Relaxed structures from a DFT study of the intrinsic stacking fault on (111) in a random fcc Ag0.833Mg0.167 alloy

They can include metastable forms and reference structures, such as a clean host or a free molecule. Learned potentials proposed many of the starting structures, and made any amorphous part.

The alloy (Ag60Mg12), relaxed in r2SCAN:
72
Lattice="8.736 -5.0437 0 0 10.0875 0 -1.456 0.8406 14.2974" pbc="T T T"
Mg 5.91 -3.385 1.144
Ag 4.356 -0.837 1.167
Ag 7.28 -0.849 1.19
Ag 0.029 1.678 1.199
Ag 2.916 1.683 1.196
Ag 5.822 1.678 1.195
Ag 1.459 4.211 1.199
Ag 4.385 4.227 1.207
Ag 7.278 4.182 1.216
Ag 0.003 6.712 1.191
Ag 2.938 6.731 1.205
Mg 1.445 9.216 1.263
Ag 7.205 -2.57 3.547
Mg 4.278 -2.452 3.608
Ag -0.014 0.01 3.6
Ag 2.888 0.019 3.594
Ag 5.824 -0.019 3.581
Ag 1.443 2.532 3.597
Ag 4.367 2.492 3.579
Ag 7.286 2.495 3.585
Ag -0.005 5.027 3.563
Ag 2.926 5.044 3.577
Ag 1.428 7.563 3.593
Mg 5.826 4.926 3.655
Mg -0.088 3.406 5.879
Ag 1.458 5.87 5.945
Ag 7.285 -4.196 5.985
Ag 5.803 -1.691 5.959
Ag 4.365 0.831 5.963
Ag 7.273 0.843 5.965
Ag 1.434 0.884 6.004
Ag 5.838 3.344 5.992
Mg 2.99 3.362 5.953
Ag 4.37 5.887 5.961
Ag 0.001 8.416 5.975
Ag 2.887 8.414 5.97
Ag 7.275 -0.859 8.336
Ag 4.373 -0.834 8.322
Ag 2.903 1.679 8.344
Ag 1.445 4.183 8.286
Ag 0.005 6.703 8.334
Ag 2.928 6.695 8.349
Ag 5.84 6.711 8.338
Mg -0.022 1.7 8.415
Ag 5.824 1.681 8.353
Ag 4.381 4.199 8.357
Ag 7.321 4.197 8.356
Mg 1.506 9.163 8.373
Mg 4.452 -2.474 10.641
Ag 0.018 -0.011 10.735
Ag 2.92 -0.003 10.73
Ag 5.833 0.017 10.719
Ag 1.471 2.54 10.709
Ag 4.379 2.524 10.737
Ag 7.296 2.523 10.719
Ag -0.002 5.04 10.715
Mg 2.883 4.991 10.719
Ag 5.827 5.051 10.72
Ag 1.485 7.534 10.733
Ag 7.305 -2.52 10.751
Mg 1.434 0.972 13.048
Ag 7.274 -4.184 13.14
Ag 5.805 -1.659 13.089
Ag 4.35 0.832 13.107
Ag 7.277 0.861 13.102
Ag 0.002 3.397 13.118
Ag 2.933 3.388 13.119
Ag 5.825 3.377 13.104
Ag 1.45 5.89 13.11
Ag 4.361 5.92 13.067
Ag -0.007 8.445 13.126
Mg 2.843 8.399 13.088

The alloy (Ag60Mg12), relaxed in r2SCAN:
72
Lattice="8.736 -5.0437 0 0 10.0875 0 0 -1.6813 14.2914" pbc="T T T"
Mg 7.292 -4.171 1.11
Ag 5.799 -1.697 1.198
Ag 8.723 -1.664 1.176
Ag 1.457 0.849 1.188
Ag 4.354 0.823 1.197
Ag 7.261 0.837 1.178
Ag 2.917 3.366 1.198
Ag 5.836 3.389 1.219
Ag 8.719 3.366 1.184
Ag 1.436 5.894 1.203
Ag 4.357 5.874 1.209
Mg 2.86 -1.692 1.33
Ag 8.669 -5.074 3.529
Ag 4.354 -2.514 3.615
Ag 7.278 -2.544 3.565
Ag 2.889 0.026 3.616
Ag 5.814 -0.017 3.578
Ag 8.716 -0.011 3.578
Mg 7.283 2.448 3.567
Ag 1.434 2.53 3.556
Ag 4.362 2.531 3.574
Ag 2.875 5.06 3.585
Mg 5.733 5.081 3.625
Ag 1.434 7.568 3.622
Ag 7.256 -4.208 5.938
Mg 1.351 0.892 5.877
Ag 2.906 3.35 5.939
Ag 5.828 3.357 5.941
Ag 5.821 -1.683 5.968
Ag 8.723 -1.666 5.97
Ag 2.889 -1.634 6.014
Mg 4.438 0.841 5.965
Ag 7.29 0.84 5.967
Ag 8.733 3.371 5.966
Ag 1.455 5.893 5.981
Ag 4.344 5.89 5.978
Ag 5.835 -3.352 8.319
Ag 8.728 -3.377 8.333
Ag 7.285 -0.833 8.349
Ag 2.897 1.654 8.287
Ag 5.843 1.674 8.35
Ag 1.468 4.18 8.343
Ag 4.386 4.164 8.339
Ag 7.296 4.191 8.312
Ag 0.039 6.72 8.344
Mg 1.436 -0.823 8.406
Ag 4.363 -0.848 8.36
Mg 2.969 6.64 8.373
Mg 5.926 5.083 10.617
Ag 4.391 -2.543 10.746
Ag 7.295 -2.501 10.718
Ag 0.032 -0.004 10.729
Ag 2.928 -0.001 10.721
Ag 5.842 -0.001 10.738
Ag 1.46 2.514 10.716
Mg 4.342 2.454 10.711
Ag 7.294 2.524 10.706
Ag 2.969 5.007 10.745
Ag 0.035 5.05 10.721
Ag 1.491 7.541 10.716
Ag 5.828 3.369 13.049
Ag 7.286 -4.181 13.072
Ag 5.803 -1.693 13.111
Mg 2.883 -1.584 13.068
Ag 7.296 0.85 13.094
Ag 1.454 0.87 13.11
Ag 4.388 0.853 13.118
Ag 0.003 3.396 13.09
Ag 2.914 3.359 13.112
Mg 4.413 5.819 13.124
Ag 1.518 5.917 13.135
Ag 0.009 8.412 13.087

The alloy (Ag60Mg12), relaxed in r2SCAN:
72
Lattice="8.736 -5.0437 0 0 10.0875 0 1.456 0.8406 14.3026" pbc="T T T"
Mg 7.288 5.938 1.037
Ag 5.804 -1.663 1.195
Ag 8.717 -1.653 1.164
Ag 1.446 0.847 1.188
Ag 4.352 0.833 1.19
Ag 7.272 0.873 1.178
Ag 2.916 3.359 1.196
Ag 5.841 3.395 1.186
Ag 8.744 3.382 1.157
Ag 1.463 5.892 1.174
Ag 4.388 5.874 1.21
Mg 2.895 8.39 1.34
Ag 8.664 -3.369 3.526
Mg 7.349 4.143 3.537
Ag 1.428 4.2 3.533
Ag 4.355 -0.807 3.617
Ag 7.258 -0.823 3.556
Ag 2.896 1.688 3.571
Ag 5.81 1.699 3.589
Ag 8.732 1.68 3.561
Ag 4.407 4.2 3.601
Ag 2.882 6.688 3.611
Mg 5.736 6.807 3.616
Ag 1.448 9.256 3.594
Ag 8.704 -1.69 5.922
Ag 1.45 0.839 5.948
Mg 2.795 3.414 5.869
Ag 7.261 5.853 5.909
Ag 5.825 -1.673 5.968
Ag 4.331 0.871 6.009
Ag 7.256 0.852 5.952
Mg 5.835 3.338 6.048
Ag 8.725 3.36 5.968
Ag 1.413 5.89 5.976
Ag 4.357 5.862 5.977
Ag 2.922 8.394 5.972
Ag 8.749 -3.381 8.292
Ag 7.288 -0.83 8.318
Ag 1.437 4.184 8.333
Ag 4.329 4.168 8.321
Ag 5.845 6.678 8.339
Ag 1.497 9.231 8.334
Mg 4.426 -0.95 8.363
Mg 2.882 1.685 8.388
Ag 5.803 1.655 8.374
Ag 8.727 1.691 8.355
Ag 7.286 4.195 8.357
Ag 2.906 6.696 8.356
Mg 7.379 -2.491 10.607
Ag 2.953 -0.028 10.703
Ag 8.747 0.026 10.716
Ag 1.486 2.519 10.72
Ag 4.379 2.515 10.732
Ag 7.294 2.519 10.743
Ag 2.91 5.036 10.732
Mg 5.791 4.973 10.715
Ag 8.752 5.043 10.686
Ag 4.429 7.52 10.745
Ag 1.489 7.573 10.732
Ag 5.844 -0.026 10.757
Ag 7.283 5.886 13.024
Mg 5.881 -1.751 13.133
Ag 8.74 -1.646 13.056
Ag 1.471 0.845 13.065
Ag 7.265 0.842 13.121
Mg 4.344 0.937 13.078
Ag 2.91 3.389 13.119
Ag 5.842 3.373 13.127
Ag 8.752 3.381 13.092
Ag 1.461 5.924 13.102
Ag 4.379 5.878 13.118
Ag 2.99 8.443 13.128

The alloy (Ag60Mg12), relaxed in r2SCAN:
72
Lattice="8.736 -5.0437 0 0 10.0875 0 -1.456 0.8406 14.3029" pbc="T T T"
Mg 7.276 -4.173 1.047
Ag 5.804 -1.668 1.197
Ag 1.443 0.842 1.181
Ag 4.347 0.827 1.177
Ag 7.276 0.854 1.169
Ag -0.013 3.377 1.172
Ag 2.914 3.352 1.181
Ag 5.831 3.378 1.182
Ag 1.458 5.883 1.181
Ag 4.375 5.874 1.202
Ag -0.012 8.425 1.184
Mg 2.874 8.396 1.337
Ag -0.099 1.641 3.521
Ag 1.457 4.181 3.545
Mg 5.722 -3.283 3.616
Ag 1.42 -0.818 3.61
Ag 4.349 -0.811 3.605
Ag 7.288 -0.845 3.557
Ag 2.899 1.688 3.563
Ag 5.829 1.656 3.55
Mg 7.282 4.105 3.619
Ag 4.382 4.194 3.571
Ag 0.006 6.713 3.55
Ag 2.884 6.71 3.594
Mg 1.411 2.527 5.861
Mg 4.468 2.511 5.934
Ag 0.012 5.035 5.936
Ag 2.929 5.009 5.944
Ag 5.835 5.055 5.944
Ag 7.278 -2.516 5.959
Ag -0.002 0.027 6.01
Ag 2.897 0.044 5.96
Ag 5.843 -0.003 5.951
Ag 7.308 2.501 5.973
Ag 1.448 7.561 5.956
Ag 4.331 7.585 5.977
Ag 4.381 -0.802 8.317
Ag 7.274 -0.846 8.346
Ag 2.88 1.694 8.305
Ag 1.439 4.179 8.295
Ag 4.367 4.185 8.331
Ag 7.302 4.187 8.345
Ag 2.917 6.693 8.345
Ag 5.815 6.712 8.313
Mg 1.518 9.17 8.345
Mg -0.079 1.705 8.413
Ag 5.833 1.69 8.35
Ag 0.017 6.705 8.36
Mg 4.458 -2.478 10.609
Ag 7.295 -2.524 10.74
Ag 2.929 -0.007 10.734
Ag 5.839 0.028 10.724
Ag 1.462 2.516 10.704
Ag 4.378 2.521 10.73
Ag 7.31 2.529 10.74
Ag 0.001 5.037 10.727
Mg 2.873 4.976 10.709
Ag 5.821 5.044 10.691
Ag 1.511 7.537 10.749
Ag 0.032 10.059 10.705
Ag 4.361 5.887 13.03
Ag 7.286 -4.206 13.072
Ag 5.821 -1.647 13.072
Ag 4.348 0.841 13.111
Mg 1.424 0.941 13.064
Ag 7.284 0.875 13.104
Ag -0.007 3.386 13.11
Ag 2.922 3.371 13.106
Ag 5.838 3.378 13.098
Ag 1.459 5.88 13.113
Mg 2.959 8.345 13.132
Ag 0.065 8.441 13.14

The alloy (Ag60Mg12), relaxed in r2SCAN:
72
Lattice="8.736 -5.0437 0 0 10.0875 0 0 -1.6813 14.298" pbc="T T T"
Mg 7.272 -4.171 1.04
Ag 5.805 -1.669 1.198
Ag 8.72 -1.666 1.171
Ag 1.442 0.841 1.177
Ag 4.344 0.823 1.181
Ag 7.274 0.857 1.178
Ag 2.91 3.353 1.177
Ag 5.829 3.383 1.182
Ag 8.722 3.383 1.19
Ag 1.462 5.888 1.178
Ag 4.372 5.878 1.2
Mg 2.877 -1.695 1.334
Ag 8.631 -3.402 3.507
Ag 1.443 4.191 3.537
Mg 5.719 -3.286 3.6
Ag 1.424 -0.819 3.609
Ag 4.34 -0.81 3.618
Ag 7.277 -0.842 3.565
Ag 2.882 1.69 3.572
Ag 5.815 1.66 3.552
Mg 7.271 4.107 3.608
Ag 4.367 4.196 3.565
Ag 0.003 6.718 3.555
Ag 2.878 6.718 3.604
Ag 7.259 -2.522 5.938
Ag 8.729 0.016 5.933
Mg 4.434 2.514 5.939
Mg 1.359 2.568 5.851
Ag 2.908 5.025 5.937
Ag 5.823 5.047 5.932
Ag 8.73 -5.023 5.97
Ag 4.34 -2.513 5.979
Ag 2.877 0.045 5.999
Ag 5.824 -0.011 5.959
Ag 7.287 2.51 5.955
Ag 1.45 7.581 5.973
Ag 7.308 -4.191 8.312
Ag 5.832 -1.708 8.34
Ag 4.367 0.801 8.325
Ag 7.28 0.827 8.342
Ag 2.914 3.341 8.29
Ag 5.844 3.345 8.333
Ag 0.013 3.372 8.313
Ag 1.456 5.863 8.322
Ag 4.381 5.851 8.328
Ag 0.024 8.411 8.34
Mg 2.952 -1.766 8.361
Mg 1.446 0.881 8.397
Mg 5.943 5.074 10.623
Ag 4.409 -2.549 10.749
Ag 7.319 -2.51 10.709
Ag 0.045 -0.017 10.711
Ag 2.927 -0.012 10.7
Ag 5.834 -0.016 10.726
Ag 1.463 2.549 10.725
Mg 4.331 2.458 10.687
Ag 7.28 2.506 10.701
Ag 2.97 5.037 10.722
Ag 0.028 5.054 10.729
Ag 1.482 7.543 10.706
Ag 5.819 3.363 13.024
Ag 7.291 -4.175 13.057
Ag 5.812 -1.689 13.11
Mg 2.884 -1.588 13.062
Ag 4.382 0.849 13.105
Ag 7.295 0.849 13.099
Ag 1.452 0.869 13.1
Ag 0.007 3.398 13.109
Ag 2.924 3.366 13.098
Mg 4.423 5.819 13.129
Ag 1.519 5.924 13.133
Ag 0.007 8.404 13.073

The alloy (Ag60Mg12), relaxed in r2SCAN:
72
Lattice="8.736 -5.0437 0 0 10.0875 0 1.456 0.8406 14.3" pbc="T T T"
Mg 7.28 5.917 1.039
Ag 8.723 -1.663 1.177
Ag 5.811 -1.65 1.197
Ag 1.447 0.847 1.177
Ag 4.354 0.836 1.171
Ag 7.287 0.859 1.178
Ag 2.919 3.358 1.167
Ag 5.837 3.383 1.185
Ag 8.738 3.381 1.189
Ag 1.476 5.889 1.173
Ag 4.381 5.886 1.192
Mg 2.889 8.403 1.329
Ag 8.631 -3.403 3.508
Ag 1.447 4.191 3.53
Ag 4.341 -0.805 3.614
Ag 7.281 -0.84 3.571
Ag 2.888 1.688 3.568
Ag 5.822 1.662 3.552
Ag 8.743 1.675 3.555
Mg 7.277 4.107 3.607
Ag 4.37 4.202 3.558
Ag 2.884 6.721 3.598
Mg 5.724 6.81 3.594
Ag 1.431 9.273 3.607
Mg 1.354 2.56 5.842
Ag 7.251 -2.527 5.942
Ag 8.729 0.009 5.936
Mg 4.433 2.511 5.933
Ag 2.902 5.017 5.932
Ag 5.817 5.047 5.93
Ag 2.881 0.043 6.007
Ag 5.821 -0.005 5.956
Ag 7.288 2.51 5.959
Ag 8.725 5.057 5.964
Ag 1.456 7.575 5.965
Ag 4.34 7.571 5.972
Ag 5.818 -1.681 8.318
Ag 8.725 -1.697 8.31
Ag 4.355 0.822 8.34
Ag 7.286 0.836 8.325
Ag 2.89 3.318 8.265
Ag 5.834 3.348 8.329
Ag 8.772 3.352 8.328
Ag 4.368 5.83 8.33
Ag 1.459 5.857 8.318
Ag 7.276 5.867 8.314
Mg 1.415 0.852 8.392
Mg 2.958 8.314 8.367
Mg 5.851 6.735 10.607
Ag 8.725 -3.354 10.714
Ag 7.274 -0.838 10.707
Ag 2.905 1.672 10.699
Ag 5.85 1.669 10.704
Ag 8.766 1.675 10.708
Mg 4.341 4.102 10.708
Ag 1.465 4.194 10.685
Ag 7.299 4.193 10.694
Ag 2.95 6.686 10.727
Ag 1.485 9.225 10.714
Ag 4.393 -0.847 10.758
Ag 7.277 5.876 13.049
Mg 5.927 -1.702 13.138
Ag 8.757 -1.646 13.069
Ag 1.476 0.835 13.075
Ag 7.286 0.863 13.095
Mg 4.354 0.965 13.064
Ag 2.898 3.395 13.1
Ag 5.843 3.385 13.08
Ag 8.767 3.375 13.104
Ag 1.479 5.917 13.097
Ag 4.401 5.9 13.065
Ag 3.009 8.449 13.138

The alloy (Ag60Mg12), relaxed in r2SCAN:
72
Lattice="8.7363 -5.0439 0 0 10.0879 0 -1.4561 0.8407 14.2994" pbc="T T T"
Ag 5.802 -3.35 1.242
Ag 4.358 -0.856 1.219
Ag 7.292 -0.826 1.191
Mg 1.425 -0.743 1.191
Ag -0.026 1.685 1.22
Ag 2.948 1.693 1.227
Ag 5.839 1.677 1.197
Ag 1.466 4.206 1.17
Ag 4.37 4.208 1.188
Ag 7.272 4.21 1.202
Mg 2.897 6.692 1.218
Ag 0.017 6.751 1.176
Mg 7.376 -2.477 3.592
Ag 0.002 0.019 3.589
Ag 2.916 0.011 3.589
Ag 5.836 -0.009 3.575
Ag 1.484 2.537 3.578
Ag 4.406 2.525 3.6
Ag 7.292 2.54 3.567
Ag 2.938 5.044 3.576
Ag 0.031 5.094 3.574
Ag 5.832 5.084 3.591
Ag 1.479 7.599 3.553
Mg 4.334 -2.49 3.675
Mg 7.213 0.85 5.935
Ag 0.027 3.43 5.937
Mg 1.553 5.914 5.942
Ag 0.006 8.401 5.938
Ag 7.288 -4.187 5.956
Ag 2.917 -1.663 5.994
Ag 5.839 -1.691 5.962
Ag 1.447 0.847 5.972
Ag 4.365 0.832 5.98
Ag 2.931 3.349 5.963
Ag 5.837 3.366 5.967
Ag 4.383 5.874 5.981
Ag 7.271 -0.853 8.34
Mg -0.005 1.748 8.273
Ag 1.468 4.205 8.317
Ag 4.366 4.176 8.342
Ag 7.304 4.223 8.332
Ag -0.01 6.729 8.275
Mg 1.484 9.182 8.345
Ag 4.373 -0.849 8.37
Ag 2.884 1.66 8.357
Ag 5.821 1.679 8.352
Ag 2.912 6.708 8.359
Ag 5.815 6.71 8.351
Mg -0.027 5.092 10.592
Mg 7.115 -2.593 10.745
Ag -0.019 0.022 10.699
Ag 2.883 0.005 10.728
Ag 5.819 -0.012 10.737
Ag 1.357 2.55 10.741
Ag 4.336 2.498 10.726
Ag 7.27 2.526 10.715
Ag 2.882 5.013 10.722
Ag 5.786 5.003 10.71
Ag 1.422 7.562 10.727
Ag 4.302 7.557 10.747
Ag 5.829 -1.682 13.126
Ag 1.462 0.815 13.115
Ag 4.384 0.83 13.111
Ag 7.359 0.789 13.072
Ag 2.913 3.342 13.109
Ag 5.83 3.332 13.103
Ag 7.261 5.849 13.102
Mg 1.549 5.883 13.073
Ag 4.388 5.88 13.107
Ag 0.014 8.383 13.122
Ag 2.907 8.404 13.139
Mg -0.005 3.249 13.224

The alloy (Ag60Mg12), relaxed in r2SCAN:
72
Lattice="8.7363 -5.0439 0 0 10.0879 0 0 -1.6813 14.3048" pbc="T T T"
Ag 7.314 -4.206 1.235
Ag 5.815 -1.666 1.199
Mg 2.868 -1.606 1.191
Ag 7.295 0.842 1.175
Ag 1.48 0.853 1.219
Ag 4.383 0.861 1.168
Ag 0.005 3.376 1.212
Ag 2.946 3.401 1.182
Ag 5.847 3.386 1.197
Ag 8.733 3.352 1.195
Ag 1.489 5.894 1.16
Mg 4.458 5.897 1.201
Ag 7.275 -2.569 3.582
Ag 4.382 -2.53 3.563
Mg 0.122 0.001 3.586
Ag 2.963 0.02 3.584
Ag 5.858 -0.011 3.579
Ag 4.401 2.51 3.568
Ag 7.311 2.519 3.58
Ag 1.479 2.557 3.587
Ag 0.014 5.044 3.569
Ag 2.942 5.062 3.556
Ag 1.487 7.563 3.562
Mg 5.818 4.984 3.682
Mg 8.665 -1.686 5.934
Ag 1.481 0.896 5.945
Mg 3.013 3.384 5.933
Ag 1.464 5.87 5.938
Ag 0.013 8.406 5.944
Ag 7.303 -4.234 5.96
Ag 2.904 -1.681 5.963
Ag 5.821 -1.699 5.977
Ag 4.393 0.825 5.969
Ag 7.293 0.823 5.969
Ag 5.851 3.329 5.985
Ag 4.386 5.892 5.976
Ag 8.72 -3.378 8.342
Mg 1.442 -0.777 8.273
Ag 2.92 1.684 8.318
Ag 1.442 4.204 8.27
Ag 4.368 4.185 8.346
Ag 0.015 6.741 8.332
Mg 2.943 6.659 8.327
Ag 5.827 -3.375 8.364
Ag 4.336 -0.865 8.352
Ag 7.269 -0.846 8.357
Ag 5.82 1.652 8.353
Ag 7.269 4.185 8.355
Mg 1.415 2.579 10.589
Ag 4.332 -2.509 10.724
Ag 7.258 -2.532 10.737
Ag 2.808 0.038 10.733
Ag 5.775 -0.012 10.734
Ag 8.712 0.006 10.713
Ag 4.324 2.515 10.725
Ag 7.239 2.49 10.722
Ag 5.745 5.041 10.746
Ag 2.869 5.055 10.713
Ag 1.429 7.596 10.689
Mg 8.561 -5.114 10.758
Ag 7.27 -4.203 13.132
Ag 2.905 -1.673 13.093
Ag 5.82 -1.676 13.111
Ag 7.271 0.819 13.098
Ag 4.346 0.872 13.103
Ag 0.036 3.322 13.077
Ag 8.735 3.345 13.125
Mg 2.948 3.432 13.086
Ag 5.84 3.368 13.11
Ag 1.444 5.887 13.097
Ag 4.349 5.903 13.143
Mg 1.439 0.778 13.219

The alloy (Ag60Mg12), relaxed in r2SCAN:
72
Lattice="8.7363 -5.0439 0 0 10.0879 0 1.4561 0.8407 14.3096" pbc="T T T"
Ag 5.82 -1.682 1.197
Ag 8.752 -1.664 1.21
Ag 1.485 0.821 1.215
Ag 7.307 0.839 1.163
Ag 4.391 0.85 1.166
Ag 2.93 3.371 1.189
Ag 5.853 3.36 1.175
Ag 8.746 3.358 1.179
Mg 4.449 5.816 1.197
Ag 1.503 5.898 1.163
Ag 7.32 5.908 1.205
Mg 2.902 8.449 1.184
Mg 8.878 -3.346 3.575
Ag 4.395 -0.826 3.567
Ag 7.328 -0.809 3.573
Ag 2.967 1.679 3.569
Ag 5.856 1.696 3.554
Ag 8.755 1.707 3.557
Ag 1.503 4.238 3.565
Ag 4.417 4.233 3.592
Ag 7.296 4.256 3.563
Ag 2.971 6.721 3.569
Mg 5.875 6.816 3.584
Ag 1.473 9.23 3.579
Ag 8.736 -1.701 5.944
Ag 2.9 3.393 5.927
Mg 1.354 5.899 5.947
Ag 7.285 5.882 5.936
Ag 2.927 8.386 5.941
Ag 5.849 -1.689 5.957
Ag 1.478 0.826 5.953
Ag 4.375 0.838 5.97
Ag 7.265 0.847 5.971
Ag 5.825 3.351 5.958
Ag 8.729 3.372 5.962
Mg 4.401 5.87 6.032
Ag 8.723 -3.383 8.336
Mg 4.4 -0.915 8.321
Mg 2.899 1.739 8.278
Ag 1.43 4.188 8.329
Ag 4.357 4.189 8.328
Ag 7.261 4.186 8.342
Ag 2.876 6.73 8.297
Ag 1.468 9.262 8.332
Ag 7.28 -0.848 8.356
Ag 5.788 1.662 8.364
Ag 8.711 1.685 8.36
Ag 5.82 6.705 8.354
Mg 2.866 5.092 10.592
Ag 7.209 -2.526 10.734
Ag 2.888 0.019 10.687
Ag 5.786 0.005 10.724
Ag 8.713 -0.01 10.735
Mg 1.283 2.448 10.744
Ag 7.228 2.512 10.738
Ag 4.258 2.552 10.743
Ag 5.773 5.03 10.726
Ag 8.694 5.006 10.716
Ag 1.425 7.57 10.719
Ag 4.325 7.571 10.72
Ag 5.814 -1.684 13.138
Ag 8.733 -1.683 13.126
Ag 1.458 0.815 13.113
Ag 4.369 0.832 13.097
Ag 7.279 0.839 13.109
Ag 8.731 3.336 13.102
Ag 5.801 3.384 13.111
Ag 1.499 5.842 13.079
Mg 4.393 5.94 13.084
Ag 7.292 5.878 13.096
Ag 2.905 8.403 13.1
Mg 2.898 3.279 13.226

The alloy (Ag60Mg12), relaxed in r2SCAN:
72
Lattice="8.7363 -5.0439 0 0 10.0879 0 -1.4561 0.8407 14.2994" pbc="T T T"
Ag 7.308 -4.178 1.229
Ag 5.805 -1.702 1.212
Mg 2.888 -1.635 1.172
Ag 1.471 0.828 1.22
Ag 4.383 0.849 1.173
Ag 7.3 0.826 1.17
Ag 0.011 3.379 1.208
Ag 2.922 3.372 1.185
Ag 5.852 3.352 1.174
Mg 4.444 5.814 1.203
Ag 1.496 5.887 1.161
Ag 0.006 8.396 1.187
Ag 2.948 6.732 3.532
Ag 1.466 -0.843 3.576
Ag 4.364 -0.827 3.559
Ag 7.293 -0.849 3.558
Mg 0.112 1.716 3.598
Ag 2.958 1.69 3.569
Ag 5.864 1.678 3.553
Ag 1.5 4.24 3.587
Ag 4.415 4.195 3.573
Ag 7.303 4.243 3.558
Ag 0.021 6.721 3.554
Mg 5.796 -3.325 3.676
Ag 7.279 -2.517 5.941
Ag 5.817 0.004 5.942
Ag 7.292 2.529 5.929
Ag 1.507 2.555 5.945
Mg -0.058 5.023 5.933
Mg 3.027 5.055 5.94
Ag 1.464 7.528 5.921
Ag 4.346 -2.485 5.979
Ag 0.016 -0.001 5.964
Ag 2.9 0.014 5.963
Ag 4.403 2.515 5.957
Ag 5.858 5.042 5.972
Ag 7.242 -0.863 8.341
Mg 0 1.75 8.263
Ag 5.832 1.676 8.346
Ag 1.458 4.213 8.285
Ag 4.372 4.175 8.345
Ag 7.313 4.228 8.347
Ag -0.014 6.74 8.282
Ag 2.891 6.696 8.332
Ag 5.793 6.705 8.339
Mg 1.503 9.181 8.318
Ag 4.358 -0.838 8.362
Ag 2.9 1.679 8.352
Mg -0.043 5.098 10.574
Mg 7.105 -2.594 10.737
Ag -0.018 0.035 10.685
Ag 2.874 0.015 10.719
Ag 5.799 -0.009 10.743
Ag 4.329 2.508 10.738
Ag 7.258 2.53 10.712
Ag 1.351 2.566 10.724
Ag 2.866 5.031 10.717
Ag 5.783 5.01 10.725
Ag 1.412 7.581 10.714
Ag 4.289 7.558 10.725
Ag 5.816 -1.689 13.124
Ag 1.453 0.839 13.088
Ag 4.36 0.835 13.115
Ag 7.323 0.795 13.067
Ag 5.82 3.332 13.1
Ag 2.886 3.383 13.1
Mg 1.481 5.94 13.069
Ag 4.379 5.882 13.101
Ag 7.275 5.86 13.114
Ag -0.012 8.404 13.093
Ag 2.9 8.405 13.13
Mg -0.022 3.28 13.212

The alloy (Ag60Mg12), relaxed in r2SCAN:
72
Lattice="8.7363 -5.0439 0 0 10.0879 0 0 -1.6813 14.3088" pbc="T T T"
Ag 7.311 -4.179 1.223
Ag 5.816 -1.701 1.204
Mg 2.891 -1.628 1.159
Ag 1.474 0.828 1.204
Ag 4.384 0.846 1.169
Ag 7.302 0.829 1.175
Ag 0.012 3.378 1.199
Ag 2.925 3.373 1.178
Ag 5.848 3.353 1.174
Mg 4.448 5.818 1.211
Ag 1.5 5.895 1.161
Ag 0.003 8.399 1.176
Ag 0.02 6.732 3.548
Ag 2.952 6.74 3.538
Ag 7.297 -0.854 3.559
Ag 1.466 -0.847 3.564
Ag 4.375 -0.836 3.552
Mg 0.122 1.711 3.581
Ag 2.957 1.689 3.562
Ag 5.857 1.673 3.555
Ag 1.497 4.248 3.573
Ag 4.411 4.198 3.574
Ag 7.295 4.238 3.555
Mg 5.815 -3.331 3.67
Ag 7.309 -2.535 5.946
Ag 0.001 -0.005 5.924
Ag 2.902 -0.012 5.935
Ag 5.821 -0.015 5.944
Mg 8.671 0.006 5.923
Ag 7.282 2.514 5.923
Ag 1.496 2.591 5.924
Mg 3.018 5.068 5.947
Ag 1.464 7.539 5.936
Ag 4.376 -2.506 5.97
Ag 4.391 2.509 5.953
Ag 5.851 5.034 5.97
Mg 1.428 0.881 8.181
Ag 7.29 -4.209 8.35
Mg 2.927 -1.765 8.349
Ag 5.824 -1.683 8.345
Ag 8.722 -1.682 8.319
Ag 4.325 0.812 8.324
Ag 7.244 0.836 8.325
Ag 2.928 3.371 8.324
Ag 5.828 3.354 8.342
Ag 1.437 5.853 8.3
Ag 4.39 5.887 8.344
Ag 0.001 8.384 8.31
Mg 8.597 -5.153 10.697
Ag 4.348 -2.504 10.732
Ag 7.267 -2.548 10.728
Ag 5.761 -0.013 10.726
Ag 8.685 0.016 10.714
Ag 2.783 0.067 10.687
Ag 4.312 2.518 10.716
Ag 7.228 2.478 10.727
Mg 1.402 2.635 10.653
Ag 5.763 5.03 10.737
Ag 2.885 5.083 10.71
Ag 1.424 7.578 10.712
Ag 7.284 -4.214 13.112
Ag 2.911 -1.674 13.082
Ag 5.826 -1.684 13.118
Ag 7.265 0.812 13.11
Ag 4.336 0.863 13.1
Ag 0.032 3.33 13.084
Ag 8.729 3.342 13.116
Mg 2.948 3.44 13.081
Ag 5.836 3.361 13.11
Ag 1.445 5.881 13.097
Ag 4.367 5.89 13.146
Mg 1.434 0.767 13.205
